Relaxed crystal structures

AgAuS (C2/c), relaxed in r2SCAN+rVV10:
{"group": "C2/c", "cell": {"a": 8.963, "b": 9.902, "c": 7.076, "beta": 129.01}, "sites": [["Ag", "8f", 0.1396, 0.3952, 0.5782], ["Au", "4a", 0, 0, 0], ["Au", "4c", 0.25, 0.25, 0], ["S", "8f", 0.2337, 0.3594, 0.2787]]}
